Relaxed structures: P6/mmm Li3N(10-10) on P63/mmc MoTe2(0001)

5 cells of Li3N(10-10) on 6 of MoTe2(0001), with [1-210] along [11-20]; the film is strained by −1.8% and −4.4% in the plane and +1.1% along its normal. The learned potential PET-MAD placed the film on the substrate, for up to three pairs of terminations. DFT then relaxed up to 6 Å on each side of the interface, with the rest of the substrate held and the rest of the film rigid, and the same atoms of each slab alone.

The interface (120 Li, 24 Mo, 40 N and 48 Te atoms), relaxed in r2SCAN+rVV10:
232
Lattice="3.5458 0 0 0 18.4246 0 0 0 64.8" pbc="T T F"
Te 1.768 1.024 6.583
Te 3.541 4.094 6.583
Te 1.768 7.165 6.583
Te 3.541 10.236 6.583
Te 1.768 13.307 6.583
Te 3.541 16.378 6.583
Mo 3.539 2.048 8.373
Mo 1.766 5.119 8.373
Mo 3.539 8.19 8.373
Mo 1.766 11.26 8.373
Mo 3.539 14.331 8.373
Mo 1.766 17.402 8.373
Te 1.767 1.024 10.166
Te 3.54 4.094 10.166
Te 1.767 7.165 10.166
Te 3.54 10.236 10.166
Te 1.767 13.307 10.166
Te 3.54 16.377 10.166
Te 0 2.047 13.644
Te 1.773 5.118 13.644
Te 0 8.189 13.644
Te 1.773 11.259 13.644
Te 0 14.33 13.644
Te 1.773 17.401 13.644
Mo 1.773 1.024 15.44
Mo 0 4.094 15.44
Mo 1.773 7.165 15.44
Mo 0 10.236 15.44
Mo 1.773 13.307 15.44
Mo 0 16.377 15.44
Te 0 2.047 17.235
Te 1.773 5.118 17.235
Te 0 8.189 17.235
Te 1.773 11.259 17.235
Te 0 14.33 17.235
Te 1.773 17.401 17.235
Te 1.773 1.024 20.764
Te 0 4.094 20.764
Te 1.773 7.165 20.764
Te 0 10.236 20.764
Te 1.773 13.307 20.764
Te 0 16.377 20.764
Mo 0 2.047 22.559
Mo 1.773 5.118 22.559
Mo 0 8.189 22.559
Mo 1.773 11.259 22.559
Mo 0 14.33 22.559
Mo 1.773 17.401 22.559
Te 1.773 1.024 24.355
Te 0 4.094 24.355
Te 1.773 7.165 24.355
Te 0 10.236 24.355
Te 1.773 13.307 24.355
Te 0 16.377 24.355
Te 0.018 2.045 27.767
Te 1.806 5.131 27.821
Te 0.022 14.279 27.839
Te 1.805 17.366 27.778
Te 0.018 8.184 27.888
Te 1.802 11.22 27.897
Mo 1.79 1.004 29.552
Mo 0.035 4.071 29.591
Mo 0.034 16.361 29.585
Mo 1.79 7.14 29.668
Mo 0.03 10.214 29.703
Mo 1.795 13.29 29.656
Te 0.015 2.006 31.344
Te 1.811 5.052 31.408
Te 0.023 14.351 31.424
Te 1.808 17.405 31.358
Te 0.015 8.14 31.483
Te 1.804 11.263 31.493
Li 2.851 2.263 34.103
Li 2.788 5.981 34.071
Li 2.816 9.652 34.059
Li 2.824 13.336 34.078
Li 2.773 17.03 34.093
Li 1.051 4.13 35.041
Li 1.022 7.814 35.036
Li 1.056 11.493 35.032
Li 1.024 15.174 35.049
Li 1.041 0.44 35.091
N 1.069 2.288 35.206
N 1.018 5.975 35.188
N 1.042 9.653 35.183
N 1.048 13.331 35.193
N 1.012 17.016 35.205
Li 2.831 2.321 36.203
Li 2.799 5.964 36.183
Li 2.812 9.645 36.175
Li 2.818 13.328 36.188
Li 2.795 17.002 36.2
Li 1.056 2.27 37.272
Li 1.027 5.979 37.264
Li 1.04 9.663 37.261
Li 1.044 13.335 37.265
Li 1.024 17.021 37.272
Li 2.813 0.44 38.288
N 2.821 2.283 38.32
Li 2.813 4.127 38.293
N 2.805 5.969 38.315
Li 2.809 7.812 38.283
N 2.812 9.654 38.313
Li 2.814 11.496 38.285
N 2.815 13.338 38.316
Li 2.809 15.179 38.292
N 2.804 17.022 38.32
Li 1.039 2.283 39.34
Li 1.039 5.968 39.34
Li 1.039 9.653 39.34
Li 1.039 13.338 39.34
Li 1.039 17.023 39.34
Li 2.812 2.283 40.418
Li 2.812 5.968 40.418
Li 2.812 9.653 40.418
Li 2.812 13.338 40.418
Li 2.812 17.023 40.418
Li 1.039 0.439 41.458
N 1.038 2.282 41.458
Li 1.039 4.124 41.458
N 1.038 5.967 41.458
Li 1.039 7.809 41.458
N 1.038 9.652 41.458
Li 1.039 11.494 41.458
N 1.038 13.337 41.458
Li 1.039 15.179 41.458
N 1.038 17.022 41.458
Li 2.812 2.283 42.5
Li 2.812 5.968 42.5
Li 2.812 9.653 42.5
Li 2.812 13.338 42.5
Li 2.812 17.023 42.5
Li 1.039 2.283 43.578
Li 1.039 5.968 43.578
Li 1.039 9.653 43.578
Li 1.039 13.338 43.578
Li 1.039 17.023 43.578
Li 2.812 0.439 44.618
N 2.812 2.282 44.618
Li 2.812 4.124 44.618
N 2.812 5.967 44.618
Li 2.812 7.809 44.618
N 2.812 9.652 44.618
Li 2.812 11.494 44.618
N 2.812 13.337 44.618
Li 2.812 15.179 44.618
N 2.812 17.022 44.618
Li 1.039 2.283 45.66
Li 1.039 5.968 45.66
Li 1.039 9.653 45.66
Li 1.039 13.338 45.66
Li 1.039 17.023 45.66
Li 2.812 2.283 46.737
Li 2.812 5.968 46.737
Li 2.812 9.653 46.737
Li 2.812 13.338 46.737
Li 2.812 17.023 46.737
Li 1.039 0.439 47.778
N 1.038 2.282 47.778
Li 1.039 4.124 47.778
N 1.038 5.967 47.778
Li 1.039 7.809 47.778
N 1.038 9.652 47.778
Li 1.039 11.494 47.778
N 1.038 13.337 47.778
Li 1.039 15.179 47.778
N 1.038 17.022 47.778
Li 2.812 2.283 48.819
Li 2.812 5.968 48.819
Li 2.812 9.653 48.819
Li 2.812 13.338 48.819
Li 2.812 17.023 48.819
Li 1.039 2.283 49.897
Li 1.039 5.968 49.897
Li 1.039 9.653 49.897
Li 1.039 13.338 49.897
Li 1.039 17.023 49.897
Li 2.812 0.439 50.938
N 2.812 2.282 50.937
Li 2.812 4.124 50.938
N 2.812 5.967 50.937
Li 2.812 7.809 50.938
N 2.812 9.652 50.937
Li 2.812 11.494 50.938
N 2.812 13.337 50.937
Li 2.812 15.179 50.938
N 2.812 17.022 50.937
Li 1.039 2.283 51.979
Li 1.039 5.968 51.979
Li 1.039 9.653 51.979
Li 1.039 13.338 51.979
Li 1.039 17.023 51.979
Li 2.812 2.283 53.057
Li 2.812 5.968 53.057
Li 2.812 9.653 53.057
Li 2.812 13.338 53.057
Li 2.812 17.023 53.057
Li 1.04 0.441 54.078
N 1.04 2.283 54.075
Li 1.04 4.126 54.078
N 1.04 5.968 54.075
Li 1.04 7.811 54.078
N 1.04 9.653 54.075
Li 1.04 11.496 54.078
N 1.04 13.338 54.075
Li 1.04 15.181 54.078
N 1.04 17.023 54.075
Li 2.811 2.284 55.115
Li 2.811 5.969 55.115
Li 2.811 9.653 55.115
Li 2.811 13.338 55.115
Li 2.811 17.023 55.115
Li 1.04 2.28 56.169
Li 1.04 5.965 56.169
Li 1.04 9.649 56.169
Li 1.04 13.334 56.169
Li 1.04 17.019 56.169
N 2.814 2.281 57.194
N 2.814 5.966 57.194
N 2.814 9.651 57.194
N 2.814 13.336 57.194
N 2.814 17.021 57.194
Li 2.818 0.439 57.258
Li 2.818 4.124 57.258
Li 2.818 7.809 57.258
Li 2.818 11.494 57.258
Li 2.818 15.179 57.258
Li 1.044 2.278 58.259
Li 1.044 5.963 58.259
Li 1.044 9.648 58.259
Li 1.044 13.333 58.259
Li 1.044 17.018 58.259

The strained slab of P6/mmm Li3N(10-10) alone (120 Li and 40 N atoms), relaxed in r2SCAN+rVV10:
160
Lattice="3.5458 0 0 0 18.4246 0 0 0 38.4" pbc="T T F"
Li 2.821 2.281 7.14
Li 2.821 5.966 7.14
Li 2.821 9.651 7.14
Li 2.821 13.336 7.14
Li 2.821 17.021 7.14
Li 1.048 0.442 8.14
Li 1.048 4.127 8.14
Li 1.048 7.812 8.14
Li 1.048 11.496 8.14
Li 1.048 15.181 8.14
N 1.047 2.284 8.204
N 1.047 5.969 8.204
N 1.047 9.654 8.204
N 1.047 13.339 8.204
N 1.047 17.024 8.204
Li 2.816 2.284 9.23
Li 2.816 5.969 9.23
Li 2.816 9.654 9.23
Li 2.816 13.339 9.23
Li 2.816 17.024 9.23
Li 1.043 2.285 10.286
Li 1.043 5.97 10.286
Li 1.043 9.655 10.286
Li 1.043 13.339 10.286
Li 1.043 17.024 10.286
Li 2.816 0.442 11.321
N 2.816 2.285 11.324
Li 2.816 4.127 11.321
N 2.816 5.97 11.324
Li 2.816 7.812 11.321
N 2.816 9.655 11.324
Li 2.816 11.497 11.321
N 2.816 13.34 11.324
Li 2.816 15.182 11.321
N 2.816 17.025 11.324
Li 1.04 2.285 12.341
Li 1.04 5.97 12.341
Li 1.04 9.655 12.341
Li 1.04 13.34 12.341
Li 1.04 17.025 12.341
Li 2.812 2.285 13.419
Li 2.812 5.97 13.419
Li 2.812 9.655 13.419
Li 2.812 13.34 13.419
Li 2.812 17.025 13.419
Li 1.04 0.441 14.46
N 1.039 2.284 14.459
Li 1.04 4.126 14.46
N 1.039 5.969 14.459
Li 1.04 7.811 14.46
N 1.039 9.654 14.459
Li 1.04 11.496 14.46
N 1.039 13.339 14.459
Li 1.04 15.181 14.46
N 1.039 17.024 14.459
Li 2.812 2.285 15.501
Li 2.812 5.97 15.501
Li 2.812 9.655 15.501
Li 2.812 13.34 15.501
Li 2.812 17.025 15.501
Li 1.039 2.285 16.579
Li 1.039 5.97 16.579
Li 1.039 9.655 16.579
Li 1.039 13.34 16.579
Li 1.039 17.025 16.579
Li 2.813 0.441 17.619
N 2.812 2.284 17.619
Li 2.813 4.126 17.619
N 2.812 5.969 17.619
Li 2.813 7.811 17.619
N 2.812 9.654 17.619
Li 2.813 11.496 17.619
N 2.812 13.339 17.619
Li 2.813 15.181 17.619
N 2.812 17.024 17.619
Li 1.04 2.285 18.661
Li 1.04 5.97 18.661
Li 1.04 9.655 18.661
Li 1.04 13.34 18.661
Li 1.04 17.025 18.661
Li 2.812 2.285 19.739
Li 2.812 5.97 19.739
Li 2.812 9.655 19.739
Li 2.812 13.34 19.739
Li 2.812 17.025 19.739
Li 1.04 0.441 20.779
N 1.039 2.284 20.779
Li 1.04 4.126 20.779
N 1.039 5.969 20.779
Li 1.04 7.811 20.779
N 1.039 9.654 20.779
Li 1.04 11.496 20.779
N 1.039 13.339 20.779
Li 1.04 15.181 20.779
N 1.039 17.024 20.779
Li 2.812 2.285 21.821
Li 2.812 5.97 21.821
Li 2.812 9.655 21.821
Li 2.812 13.34 21.821
Li 2.812 17.025 21.821
Li 1.039 2.285 22.898
Li 1.039 5.97 22.898
Li 1.039 9.655 22.898
Li 1.039 13.34 22.898
Li 1.039 17.025 22.898
Li 2.813 0.441 23.939
N 2.812 2.284 23.939
Li 2.813 4.126 23.939
N 2.812 5.969 23.939
Li 2.813 7.811 23.939
N 2.812 9.654 23.939
Li 2.813 11.496 23.939
N 2.812 13.339 23.939
Li 2.813 15.181 23.939
N 2.812 17.024 23.939
Li 1.04 2.285 24.981
Li 1.04 5.97 24.981
Li 1.04 9.655 24.981
Li 1.04 13.34 24.981
Li 1.04 17.025 24.981
Li 2.812 2.285 26.058
Li 2.812 5.97 26.058
Li 2.812 9.655 26.058
Li 2.812 13.34 26.058
Li 2.812 17.025 26.058
Li 1.041 0.443 27.079
N 1.04 2.285 27.076
Li 1.041 4.128 27.079
N 1.04 5.97 27.076
Li 1.041 7.813 27.079
N 1.04 9.655 27.076
Li 1.041 11.498 27.079
N 1.04 13.34 27.076
Li 1.041 15.183 27.079
N 1.04 17.025 27.076
Li 2.812 2.286 28.116
Li 2.812 5.971 28.116
Li 2.812 9.656 28.116
Li 2.812 13.341 28.116
Li 2.812 17.025 28.116
Li 1.04 2.282 29.17
Li 1.04 5.967 29.17
Li 1.04 9.652 29.17
Li 1.04 13.336 29.17
Li 1.04 17.021 29.17
N 2.814 2.283 30.196
N 2.814 5.968 30.196
N 2.814 9.653 30.196
N 2.814 13.338 30.196
N 2.814 17.023 30.196
Li 2.818 0.442 30.259
Li 2.818 4.126 30.259
Li 2.818 7.811 30.259
Li 2.818 11.496 30.259
Li 2.818 15.181 30.259
Li 1.045 2.28 31.26
Li 1.045 5.965 31.26
Li 1.045 9.65 31.26
Li 1.045 13.335 31.26
Li 1.045 17.02 31.26
